Relaxed structures from a DFT study of an O vacancy holding one H in amorphous Ga2O3

They can include metastable forms and reference structures, such as a clean host or a free molecule. Learned potentials proposed many of the starting structures, and made any amorphous part.

A periodic cell (Ga72HO107, charge +1), relaxed in r2SCAN:
180
Lattice="12.8654 0 0 0 12.8654 0 0 0 12.8654" pbc="T T T"
Ga 8.848 3.417 0.065
O 7.623 4.823 0.123
O 12.742 12.082 0.121
Ga 10.637 6.274 0.153
O 6.497 7.286 0.287
Ga 5.919 4.241 0.433
O 3.372 0.924 0.477
O 12.025 9.335 0.492
O 1.884 6.312 0.603
Ga 7.004 1.259 0.832
Ga 1.935 2.047 0.994
Ga 2.309 8.038 1.042
Ga 11.248 11.229 1.032
O 2.614 3.833 1.069
Ga 7.962 6.675 1.116
Ga 5.4 8.496 1.069
O 9.578 10.243 1.076
Ga 4.297 12.341 1.217
O 12.82 4.197 1.414
O 8.36 2.299 1.48
Ga 11.439 1.48 1.729
O 11.027 6.31 1.935
O 10.528 12.78 1.856
O 5.722 0.484 1.951
O 0.414 1.49 2.005
Ga 1.523 5.198 2.047
O 3.886 7.925 1.97
O 5.526 4.038 2.239
O 6.208 9.725 2.224
Ga 12.272 8.941 2.32
O 1.179 8.376 2.548
Ga 8.306 10.045 2.49
O 10.732 2.932 2.641
O 8.41 5.647 2.596
O 8.368 8.142 2.603
O 12.226 10.782 2.68
O 3.688 11.494 2.718
O 7.945 11.965 2.719
Ga 11.651 4.682 2.793
O 2.721 2.229 3.023
Ga 3.845 3.706 2.979
O 5.959 6.686 3.087
O 3.097 5.414 3.197
Ga 6.843 4.914 3.344
Ga 9.991 6.864 3.428
Ga 9.68 12.364 3.504
Ga 6.428 12.611 3.487
Ga 9.168 2.607 3.62
O 0.402 5.418 3.561
Ga 4.202 6.91 3.615
Ga 1.101 1.732 3.705
O 11.28 8.291 3.733
Ga 5.299 9.757 3.839
H 8.922 0.987 3.93
O 7.471 3.232 3.941
O 9.487 10.541 3.953
Ga 1.967 8.888 4.147
O 10.595 5.205 4.219
Ga 7.398 7.387 4.176
Ga 2.741 11.906 4.189
O 1.19 0.026 4.284
Ga 12.669 11.574 4.315
O 3.825 8.788 4.355
O 11.256 0.074 4.469
O 5.79 11.311 4.633
O 1.548 10.546 4.694
O 4.568 3.573 4.789
O 5.978 0.847 4.919
O 12.852 2.522 4.908
O 9.131 7.557 4.988
O 6.487 8.774 4.963
Ga 10.418 9.405 5.045
Ga 6.168 2.621 5.109
O 7.046 5.694 5.088
Ga 0.691 6.103 5.25
O 10.022 2.793 5.369
O 1.68 7.626 5.436
O 4.145 6.509 5.528
Ga 11.352 1.537 5.618
O 11.887 10.502 5.65
Ga 10.736 4.587 5.935
O 1.822 4.682 5.932
Ga 3.72 4.78 5.937
O 3.533 12.217 5.864
Ga 5.394 12.316 6.186
O 12.065 6.271 6.333
Ga 0.764 3.285 6.451
Ga 7.638 4.922 6.626
O 6.846 3.221 6.663
Ga 3.253 7.74 6.653
O 9.383 5.423 6.846
Ga 6.426 8.815 6.765
O 9.87 9.153 6.791
Ga 9.304 7.321 6.91
O 11.935 3.66 7.061
Ga 2.505 11.351 7.147
O 8.807 11.997 7.146
O 1.544 1.805 7.166
O 2.97 9.542 7.249
O 11.587 0.753 7.326
Ga 12.439 10.437 7.39
O 5.959 10.486 7.401
O 7.533 7.56 7.485
O 6.252 0.087 7.661
O 4.212 4.551 7.679
O 0.817 11.796 7.698
O 5.005 8.068 7.801
O 0.166 8.758 7.908
Ga 10.125 12.746 8.049
O 2.404 6.92 8.143
Ga 12.106 7.044 8.053
Ga 5.814 3.56 8.222
Ga 7.424 11.541 8.243
Ga 2.893 2.36 8.328
O 6.848 5.129 8.294
O 4.654 2.062 8.372
Ga 0.29 0.826 8.561
O 10.373 7.515 8.57
Ga 4.404 9.883 8.645
O 3.668 11.708 8.578
Ga 6.124 6.739 8.733
Ga 9.891 9.322 8.721
O 11.008 10.933 8.651
Ga 11.671 3.867 8.931
O 2.114 3.861 9.043
O 12.447 5.563 9.139
Ga 1.701 8.435 9.063
O 8.171 9.916 9.052
O 9.912 3.859 9.239
Ga 3.145 5.472 9.165
Ga 5.963 0.926 9.293
O 6.951 2.512 9.403
O 9.506 0.823 9.504
O 12.71 2.454 9.514
O 2.076 1.119 9.565
Ga 8.79 2.591 9.717
O 4.767 6.077 9.884
O 3.1 9.257 9.898
O 7.193 12.381 10.049
Ga 3.149 12.599 10.088
O 12.426 12.823 10.153
O 6.786 7.452 10.348
O 0.487 7.802 10.274
Ga 7.043 9.216 10.33
O 5.461 10.238 10.276
Ga 11.395 11.261 10.502
Ga 1.413 2.914 10.598
O 4.729 0.567 10.728
O 2.295 5.848 10.847
Ga 0.417 6.004 10.79
O 10.412 9.316 10.874
O 0.003 10.231 10.907
Ga 8.843 0.264 11.25
O 3.207 3.229 11.384
O 0.312 4.245 11.444
O 2.583 11.543 11.425
Ga 5.377 6.855 11.541
Ga 12.126 8.594 11.507
O 8.74 2.181 11.55
Ga 3.698 9.925 11.603
Ga 6.399 11.526 11.654
O 10.252 12.014 11.727
Ga 12.489 0.707 11.835
O 7.583 9.961 11.915
Ga 4.266 1.878 11.981
O 12.008 6.789 12
O 1.075 1.808 12.153
O 4.5 8.385 12.248
Ga 2.92 4.941 12.347
Ga 1.066 10.862 12.26
Ga 9.266 9.311 12.387
O 4.716 5.376 12.535
O 7.478 12.781 12.547
O 5.845 2.462 12.731
Ga 12.055 3.631 12.703
O 10.379 4.456 12.706
O 11.366 1.895 12.766
O 9.241 7.449 12.82
O 4.906 11.18 12.752
O 2.18 9.527 12.861

A periodic cell (Ga72HO107, charge +1), relaxed in HSE06:
180
Lattice="12.8654 0 0 0 12.8654 0 0 0 12.8654" pbc="T T T"
O 2.188 9.533 0.002
Ga 8.832 3.426 0.055
O 12.744 12.073 0.119
O 7.617 4.83 0.153
Ga 10.618 6.271 0.158
O 6.487 7.289 0.301
Ga 5.916 4.247 0.446
O 3.373 0.94 0.469
O 12.035 9.328 0.515
O 1.879 6.318 0.607
Ga 7.003 1.264 0.804
Ga 1.931 2.056 0.981
Ga 2.303 8.043 1.046
O 2.599 3.839 1.067
Ga 7.956 6.717 1.14
Ga 5.387 8.493 1.082
O 9.59 10.258 1.071
Ga 11.274 11.218 1.058
Ga 4.296 12.352 1.199
O 12.812 4.2 1.405
O 8.357 2.293 1.453
Ga 11.44 1.484 1.724
O 5.742 0.468 1.923
O 11.009 6.292 1.939
O 10.558 12.774 1.875
O 0.415 1.506 2
Ga 1.521 5.197 2.041
O 3.877 7.905 1.964
O 6.183 9.731 2.228
O 5.522 4.047 2.251
Ga 12.283 8.932 2.336
Ga 8.326 10.054 2.49
O 10.732 2.925 2.647
O 8.399 5.69 2.621
O 8.345 8.17 2.602
O 1.186 8.379 2.562
O 12.233 10.768 2.7
O 3.673 11.537 2.701
O 7.955 11.954 2.742
Ga 11.654 4.678 2.788
O 2.714 2.245 3.025
Ga 3.842 3.712 2.994
O 5.953 6.692 3.096
O 3.093 5.413 3.195
Ga 6.843 4.925 3.348
Ga 9.997 6.837 3.446
Ga 9.694 12.359 3.509
Ga 6.425 12.605 3.466
Ga 9.186 2.609 3.645
O 0.404 5.412 3.556
Ga 4.196 6.908 3.614
Ga 1.103 1.728 3.697
O 11.272 8.279 3.73
H 8.92 0.987 3.929
O 7.49 3.245 3.933
Ga 5.318 9.748 3.858
O 9.511 10.54 3.948
O 10.606 5.184 4.224
Ga 7.398 7.391 4.171
Ga 1.98 8.889 4.157
Ga 2.737 11.912 4.178
O 1.184 0.02 4.265
O 3.834 8.783 4.333
Ga 12.677 11.563 4.329
O 11.254 0.05 4.498
O 5.773 11.324 4.629
O 1.562 10.548 4.688
O 4.57 3.579 4.795
O 5.974 0.867 4.881
O 12.86 2.499 4.918
O 9.127 7.539 4.978
O 6.496 8.775 4.979
Ga 10.434 9.404 5.039
Ga 6.178 2.636 5.09
O 7.033 5.699 5.09
Ga 0.702 6.098 5.243
O 10.038 2.779 5.381
O 1.68 7.626 5.441
O 4.122 6.511 5.528
Ga 11.364 1.521 5.625
O 11.913 10.471 5.661
Ga 10.734 4.574 5.941
O 1.821 4.674 5.929
Ga 3.72 4.782 5.945
O 3.522 12.236 5.854
Ga 5.375 12.37 6.147
O 12.075 6.271 6.322
Ga 0.765 3.28 6.451
O 6.843 3.233 6.647
Ga 7.627 4.938 6.627
Ga 3.249 7.734 6.671
O 9.377 5.42 6.831
Ga 6.423 8.792 6.78
O 9.852 9.148 6.765
Ga 9.296 7.316 6.899
O 11.946 3.676 7.064
Ga 2.522 11.346 7.144
O 1.537 1.807 7.176
O 3.013 9.547 7.224
O 8.807 11.988 7.166
O 11.586 0.748 7.336
O 5.971 10.448 7.435
Ga 12.463 10.423 7.403
O 7.536 7.543 7.489
O 6.237 0.07 7.632
O 4.214 4.558 7.682
O 0.832 11.781 7.69
O 5.007 8.038 7.806
O 0.178 8.745 7.948
Ga 12.105 7.04 8.03
Ga 10.122 12.745 8.057
Ga 5.809 3.552 8.204
O 2.408 6.921 8.164
Ga 7.408 11.526 8.234
O 4.648 2.057 8.341
Ga 2.887 2.345 8.337
O 6.836 5.123 8.292
O 10.38 7.532 8.541
Ga 0.288 0.831 8.569
Ga 4.416 9.882 8.639
O 11.018 10.919 8.647
O 3.671 11.704 8.579
Ga 6.112 6.725 8.749
Ga 9.887 9.332 8.68
Ga 11.679 3.879 8.934
O 2.129 3.85 9.049
O 12.447 5.585 9.141
Ga 1.705 8.411 9.108
O 8.182 9.908 9.058
O 9.922 3.852 9.231
Ga 3.145 5.463 9.177
Ga 5.957 0.919 9.266
O 6.947 2.502 9.374
O 9.484 0.831 9.491
O 12.716 2.461 9.504
O 2.071 1.107 9.563
Ga 8.782 2.601 9.7
O 4.759 6.074 9.902
O 3.107 9.266 9.889
O 7.163 12.373 10.019
Ga 3.151 12.595 10.084
O 12.416 12.825 10.152
O 0.524 7.812 10.349
Ga 7.051 9.21 10.327
O 5.465 10.222 10.28
O 6.776 7.45 10.353
Ga 11.392 11.25 10.504
Ga 1.403 2.924 10.601
O 4.714 0.595 10.703
Ga 0.404 6.007 10.804
O 2.28 5.82 10.853
O 10.426 9.324 10.897
O 12.864 10.234 10.922
Ga 8.852 0.285 11.24
O 3.191 3.229 11.397
O 0.274 4.24 11.426
O 2.588 11.538 11.418
O 8.736 2.2 11.531
Ga 12.125 8.598 11.533
Ga 5.375 6.859 11.554
Ga 3.708 9.927 11.598
Ga 6.409 11.521 11.635
O 10.251 12.035 11.702
Ga 12.484 0.699 11.836
O 7.595 9.964 11.902
Ga 4.265 1.887 11.971
O 11.979 6.789 11.999
O 1.064 1.809 12.148
O 4.505 8.393 12.254
Ga 1.076 10.862 12.256
Ga 2.923 4.943 12.354
Ga 9.272 9.322 12.389
O 4.716 5.374 12.539
O 7.476 12.796 12.508
O 5.835 2.474 12.732
Ga 12.04 3.633 12.701
O 10.367 4.456 12.71
O 4.909 11.205 12.727
O 11.369 1.892 12.767
O 9.238 7.463 12.841

A periodic cell (Ga72HO107, net moment 1 μB), relaxed in r2SCAN:
180
Lattice="12.8654 0 0 0 12.8654 0 0 0 12.8654" pbc="T T T"
Ga 8.899 3.355 0.008
O 7.633 4.744 0.038
O 2.201 9.517 0.019
O 4.953 11.178 0.11
O 12.734 12.066 0.078
Ga 10.724 6.244 0.167
O 6.476 7.132 0.255
Ga 5.888 4.256 0.381
Ga 6.786 11.175 0.387
O 3.367 0.957 0.483
O 12.163 9.305 0.458
O 1.802 6.272 0.582
Ga 6.996 1.33 0.759
Ga 1.919 2.052 1.003
Ga 7.973 6.472 0.962
Ga 2.192 8.011 1.025
Ga 11.297 11.266 1.046
O 2.608 3.827 1.069
O 9.786 10.11 1.081
Ga 5.271 8.13 1.172
Ga 4.259 12.416 1.299
O 12.821 4.208 1.43
O 8.376 2.309 1.459
Ga 11.405 1.509 1.738
O 10.486 12.791 1.868
O 5.784 0.519 1.951
O 0.387 1.478 2.013
O 11.046 6.359 1.955
O 3.7 7.695 2.005
Ga 1.531 5.181 2.067
O 5.955 9.473 2.149
O 7.538 11.422 2.102
O 5.525 4.023 2.198
Ga 12.239 8.96 2.304
O 8.381 5.612 2.542
Ga 8.551 9.937 2.503
O 10.746 3.002 2.615
O 8.385 8.114 2.615
O 1.111 8.355 2.569
O 12.239 10.814 2.676
Ga 11.652 4.723 2.814
O 3.668 11.531 2.773
O 2.71 2.197 3.006
Ga 3.855 3.661 2.974
O 5.897 6.66 3.053
Ga 6.843 4.858 3.321
O 3.062 5.326 3.255
Ga 9.941 6.91 3.418
Ga 6.587 12.577 3.439
Ga 9.197 2.575 3.61
O 0.392 5.438 3.581
Ga 9.732 12.596 3.606
Ga 1.087 1.738 3.71
Ga 4.143 6.86 3.661
O 11.148 8.42 3.702
Ga 5.256 9.769 3.787
H 8.12 0.239 3.92
O 7.472 3.164 3.933
O 9.436 10.75 3.947
Ga 7.329 7.38 4.143
Ga 1.943 8.883 4.137
O 10.574 5.263 4.225
Ga 2.717 11.909 4.231
O 1.186 0.049 4.333
Ga 12.68 11.589 4.323
O 3.788 8.795 4.352
O 11.323 0.158 4.499
O 5.891 11.286 4.582
O 1.498 10.54 4.681
O 5.774 0.845 4.833
O 4.58 3.575 4.777
O 0.012 2.577 4.912
O 6.42 8.749 4.946
O 7.04 5.672 5.036
O 9.065 7.572 4.982
Ga 6.153 2.564 5.113
Ga 10.346 9.534 5.056
Ga 0.687 6.097 5.281
O 10.013 2.818 5.369
O 1.68 7.613 5.428
O 4.141 6.494 5.536
Ga 11.385 1.625 5.67
O 11.826 10.569 5.655
Ga 10.744 4.651 5.946
Ga 3.719 4.758 5.931
O 3.535 12.133 5.879
O 1.82 4.689 5.962
Ga 5.399 12.32 6.112
O 12.063 6.255 6.374
Ga 0.775 3.295 6.492
O 6.836 3.234 6.643
Ga 7.624 4.929 6.596
Ga 3.254 7.736 6.651
Ga 6.398 8.858 6.745
O 9.36 5.452 6.843
O 9.747 9.224 6.765
Ga 9.27 7.354 6.882
O 11.905 3.617 7.05
O 8.834 12.006 7.1
O 1.54 1.795 7.176
Ga 2.498 11.336 7.186
O 11.61 0.752 7.326
O 2.901 9.514 7.29
O 5.967 10.504 7.416
Ga 12.412 10.461 7.389
O 7.518 7.624 7.491
O 6.237 0.126 7.573
O 4.21 4.573 7.674
O 0.803 11.803 7.696
O 4.972 8.083 7.771
O 0.156 8.779 7.809
Ga 10.12 12.771 8.035
O 2.382 6.907 8.12
Ga 12.104 7.068 8.122
Ga 5.812 3.587 8.211
Ga 7.425 11.605 8.208
O 4.66 2.076 8.314
Ga 2.9 2.329 8.342
O 6.83 5.184 8.252
O 10.349 7.57 8.518
Ga 0.297 0.801 8.569
O 3.645 11.681 8.6
Ga 6.166 6.822 8.741
Ga 9.811 9.359 8.703
Ga 4.359 9.839 8.695
O 10.992 10.922 8.652
Ga 11.623 3.816 8.928
O 2.115 3.849 9.028
Ga 1.675 8.458 8.996
Ga 3.154 5.479 9.139
O 12.391 5.502 9.126
O 8.161 10.013 9.185
Ga 5.98 0.92 9.268
O 9.877 3.865 9.268
O 6.934 2.551 9.379
O 9.609 0.87 9.49
O 12.697 2.434 9.524
O 2.066 1.091 9.576
Ga 8.769 2.565 9.712
O 4.79 6.092 9.85
O 3.009 9.233 9.941
O 7.282 12.513 9.884
O 0.336 7.745 10.07
Ga 3.181 12.577 10.117
O 12.432 12.796 10.161
O 6.729 7.641 10.348
O 5.3 10.212 10.301
Ga 6.948 9.463 10.483
Ga 11.384 11.244 10.505
Ga 1.409 2.897 10.584
O 4.686 0.656 10.66
Ga 0.408 5.972 10.733
O 2.282 5.879 10.813
O 10.437 9.26 10.888
O 0.027 10.212 10.871
Ga 8.69 0.143 11.122
O 3.167 3.238 11.384
O 8.671 2.113 11.53
O 0.344 4.238 11.454
Ga 5.354 6.879 11.486
Ga 12.158 8.576 11.47
O 2.655 11.542 11.498
Ga 3.815 9.938 11.635
O 10.163 11.962 11.663
Ga 12.466 0.711 11.82
Ga 4.247 1.882 11.948
O 12.075 6.779 11.999
O 1.042 1.815 12.168
O 7.618 9.851 12.18
Ga 1.094 10.825 12.241
Ga 2.869 4.947 12.331
O 4.455 8.316 12.306
Ga 9.351 9.197 12.401
O 4.671 5.371 12.49
O 7.479 12.77 12.582
O 5.819 2.486 12.687
Ga 12.096 3.609 12.715
O 10.413 4.44 12.697
O 11.345 1.892 12.767
O 9.275 7.347 12.797

A periodic cell (Ga72HO107, net moment 1 μB), relaxed in HSE06:
180
Lattice="12.8654 0 0 0 12.8654 0 0 0 12.8654" pbc="T T T"
Ga 8.87 3.366 0.002
O 2.207 9.529 0.029
O 7.617 4.759 0.071
O 4.963 11.186 0.105
O 12.74 12.067 0.084
Ga 10.688 6.24 0.171
O 6.45 7.14 0.271
Ga 5.88 4.257 0.401
Ga 6.795 11.189 0.364
O 3.365 0.963 0.477
O 12.185 9.299 0.503
O 1.792 6.283 0.58
Ga 6.993 1.33 0.746
Ga 1.912 2.058 0.982
Ga 7.948 6.505 0.985
Ga 2.181 8.021 1.032
O 2.585 3.832 1.06
O 9.809 10.127 1.078
Ga 11.345 11.247 1.085
Ga 5.247 8.158 1.163
Ga 4.259 12.42 1.288
O 8.368 2.305 1.44
O 12.803 4.216 1.407
Ga 11.409 1.515 1.723
O 5.795 0.501 1.934
O 10.529 12.783 1.884
O 0.389 1.498 2.005
O 11.023 6.349 1.957
O 3.693 7.677 1.99
Ga 1.522 5.18 2.05
O 7.537 11.402 2.085
O 5.516 4.024 2.216
O 5.921 9.479 2.16
Ga 12.248 8.94 2.337
Ga 8.577 9.943 2.492
O 10.748 2.99 2.619
O 8.362 5.645 2.561
O 8.37 8.134 2.616
O 1.119 8.352 2.596
O 12.25 10.791 2.716
Ga 11.647 4.721 2.799
O 3.644 11.564 2.758
O 2.702 2.214 3.005
Ga 3.847 3.667 2.994
O 5.888 6.656 3.066
O 3.052 5.327 3.246
Ga 6.836 4.865 3.33
Ga 9.923 6.884 3.42
Ga 6.596 12.557 3.415
Ga 9.21 2.569 3.624
O 0.392 5.424 3.565
Ga 9.751 12.595 3.603
Ga 1.087 1.736 3.7
Ga 4.134 6.859 3.652
O 11.126 8.408 3.707
Ga 5.267 9.755 3.809
H 8.125 0.23 3.907
O 7.491 3.176 3.93
O 9.45 10.756 3.939
Ga 7.316 7.379 4.139
O 10.573 5.236 4.216
Ga 1.951 8.883 4.162
Ga 2.715 11.919 4.223
O 1.181 0.044 4.312
O 3.789 8.781 4.328
Ga 12.694 11.574 4.354
O 11.321 0.116 4.54
O 5.873 11.298 4.577
O 1.519 10.545 4.694
O 5.796 0.863 4.798
O 4.575 3.576 4.787
O 0.018 2.551 4.923
O 7.009 5.668 5.046
O 9.041 7.521 4.967
O 6.423 8.748 4.962
Ga 10.365 9.549 5.044
Ga 6.161 2.58 5.096
Ga 0.704 6.085 5.257
O 10.03 2.797 5.378
O 1.669 7.615 5.446
O 4.108 6.494 5.531
Ga 11.397 1.6 5.67
O 11.864 10.518 5.681
Ga 10.737 4.628 5.934
Ga 3.717 4.761 5.94
O 3.53 12.163 5.868
O 1.818 4.676 5.956
Ga 5.384 12.378 6.071
O 12.066 6.25 6.329
Ga 0.773 3.287 6.494
O 6.833 3.236 6.631
Ga 7.614 4.931 6.595
Ga 3.252 7.729 6.676
O 9.682 9.225 6.707
O 9.356 5.436 6.828
Ga 6.397 8.832 6.761
Ga 9.249 7.339 6.854
O 11.918 3.648 7.058
O 8.843 11.989 7.131
O 1.538 1.796 7.183
Ga 2.522 11.329 7.179
O 11.614 0.75 7.332
O 2.958 9.523 7.256
Ga 12.451 10.433 7.42
O 7.522 7.607 7.502
O 5.983 10.461 7.462
O 6.225 0.102 7.552
O 4.214 4.577 7.677
O 0.824 11.782 7.69
O 4.979 8.05 7.776
O 0.171 8.744 7.886
Ga 12.09 7.056 8.041
Ga 10.12 12.787 8.042
O 2.394 6.904 8.15
Ga 5.808 3.583 8.196
O 6.824 5.177 8.249
Ga 7.413 11.593 8.207
O 4.658 2.072 8.291
Ga 2.898 2.308 8.349
O 10.358 7.604 8.453
Ga 0.294 0.807 8.578
Ga 9.791 9.384 8.613
O 11.005 10.897 8.641
O 3.657 11.684 8.593
Ga 4.389 9.848 8.681
Ga 6.161 6.806 8.754
Ga 11.647 3.857 8.935
O 2.134 3.833 9.032
O 12.407 5.567 9.12
Ga 1.695 8.419 9.069
Ga 5.983 0.927 9.243
Ga 3.16 5.463 9.154
O 8.176 10.012 9.197
O 9.906 3.889 9.298
O 6.939 2.555 9.352
O 9.587 0.905 9.464
O 12.708 2.451 9.5
O 2.062 1.076 9.572
Ga 8.771 2.599 9.702
O 4.79 6.08 9.867
O 3.038 9.259 9.921
O 7.276 12.527 9.861
Ga 3.191 12.575 10.106
O 0.449 7.785 10.242
O 12.404 12.802 10.151
O 5.319 10.203 10.302
O 6.725 7.631 10.354
Ga 6.962 9.448 10.484
Ga 11.364 11.223 10.506
O 4.683 0.678 10.637
Ga 1.398 2.91 10.585
O 2.275 5.831 10.819
Ga 0.401 5.992 10.763
O 10.466 9.271 10.933
O 0.019 10.239 10.9
Ga 8.681 0.167 11.094
O 3.152 3.228 11.398
O 0.282 4.235 11.413
O 8.655 2.138 11.512
Ga 5.353 6.877 11.496
Ga 12.173 8.591 11.525
O 2.672 11.541 11.489
Ga 3.83 9.943 11.619
O 10.143 11.99 11.617
Ga 12.453 0.702 11.814
Ga 4.246 1.882 11.942
O 12.025 6.775 12.001
O 1.026 1.815 12.155
O 7.627 9.854 12.178
Ga 1.114 10.839 12.237
Ga 2.877 4.944 12.34
O 4.453 8.322 12.294
Ga 9.359 9.207 12.408
O 4.672 5.365 12.496
O 7.478 12.782 12.563
O 5.808 2.492 12.697
Ga 12.068 3.616 12.701
O 10.386 4.438 12.71
O 11.344 1.892 12.76
O 9.254 7.361 12.821

A periodic cell (Ga72HO107, charge -1), relaxed in r2SCAN:
180
Lattice="12.8654 0 0 0 12.8654 0 0 0 12.8654" pbc="T T T"
Ga 8.907 3.361 0.077
O 7.6 4.724 0.054
O 2.229 9.552 0.071
O 4.979 11.212 0.085
O 12.771 12.081 0.136
Ga 10.718 6.245 0.203
O 6.434 7.094 0.253
O 3.286 0.938 0.418
Ga 5.858 4.228 0.394
Ga 6.802 11.184 0.408
O 1.782 6.268 0.584
O 12.176 9.283 0.595
Ga 6.991 1.33 0.719
Ga 1.822 2.031 0.882
Ga 7.935 6.436 0.937
O 2.533 3.786 1.036
Ga 2.177 8.012 1.037
O 9.783 10.202 1.137
Ga 5.263 8.13 1.16
Ga 11.424 11.21 1.166
Ga 4.215 12.433 1.242
O 12.773 4.189 1.377
O 8.318 2.318 1.485
Ga 11.445 1.5 1.715
O 5.729 0.562 1.911
O 10.605 12.76 1.874
O 0.415 1.498 2.022
Ga 1.518 5.136 2.043
O 11.08 6.384 1.977
O 3.702 7.656 1.978
O 5.941 9.511 2.096
O 5.527 3.993 2.214
O 7.519 11.501 2.186
Ga 12.265 8.895 2.405
O 8.36 5.65 2.542
O 10.696 2.932 2.598
O 1.141 8.313 2.634
Ga 8.58 10.007 2.567
O 8.379 8.196 2.666
Ga 11.627 4.654 2.788
O 12.318 10.751 2.797
O 3.715 11.591 2.77
O 2.774 2.153 3.029
Ga 3.875 3.611 3.019
O 5.891 6.657 3.025
O 3.079 5.279 3.24
Ga 6.867 4.81 3.323
Ga 9.936 6.881 3.414
Ga 6.446 12.54 3.372
O 0.405 5.369 3.545
Ga 9.145 2.338 3.59
Ga 4.14 6.826 3.644
Ga 9.736 12.748 3.591
Ga 1.138 1.752 3.715
O 11.092 8.429 3.757
Ga 5.302 9.699 3.779
O 7.502 3.143 3.942
O 9.465 10.893 3.951
Ga 7.312 7.322 4.127
O 10.604 5.248 4.181
Ga 1.977 8.895 4.183
Ga 2.786 11.946 4.246
O 1.247 0.059 4.342
O 3.815 8.756 4.306
Ga 12.734 11.609 4.408
O 11.399 0.134 4.505
O 5.909 11.232 4.56
O 4.596 3.484 4.815
O 1.593 10.563 4.754
O 6.078 0.754 4.864
O 0.049 2.589 4.906
O 6.911 5.59 5.045
O 8.986 7.282 4.954
O 6.419 8.695 4.951
Ga 10.398 9.673 5.007
Ga 6.215 2.529 5.122
Ga 0.723 6.056 5.227
O 10.097 2.828 5.254
O 1.708 7.583 5.426
O 4.14 6.464 5.531
Ga 11.422 1.609 5.654
O 11.904 10.502 5.724
Ga 10.719 4.595 5.879
Ga 3.737 4.722 5.927
O 3.653 12.188 5.875
O 1.84 4.664 5.956
Ga 5.53 12.205 6.169
O 12.082 6.227 6.273
O 9.318 9.286 6.413
Ga 0.765 3.292 6.515
Ga 7.619 4.9 6.582
H 9.015 1.298 6.656
O 6.853 3.186 6.669
Ga 3.274 7.709 6.666
Ga 9.239 7.317 6.806
Ga 6.449 8.829 6.751
O 9.366 5.374 6.855
O 11.893 3.647 7.058
Ga 2.588 11.329 7.136
O 1.53 1.775 7.157
O 3.049 9.524 7.203
O 11.597 0.748 7.308
O 5.991 10.508 7.359
O 7.511 7.545 7.481
Ga 12.576 10.371 7.452
O 6.374 0.095 7.614
O 9.048 11.626 7.649
O 0.896 11.774 7.643
Ga 9.73 0.467 7.739
O 4.207 4.534 7.673
O 5.021 8.063 7.801
O 0.341 8.66 7.787
Ga 12.077 7.098 7.954
O 2.444 6.874 8.146
Ga 5.79 3.566 8.198
O 6.828 5.145 8.246
O 10.403 7.843 8.171
Ga 9.641 9.788 8.174
O 4.657 2.016 8.256
Ga 2.889 2.281 8.324
Ga 7.375 11.526 8.42
Ga 0.211 0.773 8.541
O 3.708 11.667 8.588
Ga 4.387 9.801 8.679
O 11.226 10.583 8.684
Ga 6.175 6.777 8.752
Ga 11.6 3.888 8.925
O 2.096 3.808 9.005
Ga 3.145 5.415 9.146
O 12.358 5.615 9.081
Ga 1.708 8.355 9.09
O 8.074 9.88 9.213
Ga 5.994 0.941 9.281
O 6.871 2.607 9.441
O 9.888 4.005 9.434
O 9.508 1.061 9.464
O 12.636 2.44 9.466
O 2.047 1.081 9.569
Ga 8.712 2.724 9.78
O 4.781 6.028 9.853
O 3.044 9.232 9.92
O 7.262 12.543 9.998
Ga 3.17 12.571 10.076
O 12.475 12.723 10.1
O 0.431 7.8 10.253
O 5.351 10.158 10.288
O 6.729 7.528 10.395
Ga 11.38 11.139 10.443
Ga 1.32 2.841 10.548
O 4.671 0.662 10.636
Ga 6.963 9.334 10.564
Ga 0.364 6.002 10.728
O 2.255 5.837 10.801
O 0.075 10.229 10.96
Ga 8.739 0.247 11.104
O 10.504 9.372 11.126
O 3.075 3.194 11.383
O 0.253 4.242 11.366
Ga 5.313 6.819 11.492
O 2.713 11.534 11.482
O 8.585 2.172 11.578
Ga 12.189 8.615 11.584
Ga 3.838 9.93 11.61
O 10.353 12.237 11.57
Ga 12.191 0.599 11.768
Ga 4.207 1.877 11.916
O 12.038 6.785 12.018
O 0.841 1.802 12.124
Ga 2.817 4.914 12.319
O 4.454 8.304 12.284
O 7.616 9.818 12.25
Ga 1.148 10.89 12.262
O 4.625 5.321 12.496
Ga 9.364 9.191 12.523
O 7.578 12.752 12.632
O 5.772 2.468 12.677
Ga 12.063 3.571 12.655
O 10.388 4.452 12.735
O 11.229 1.901 12.763
O 9.254 7.338 12.849
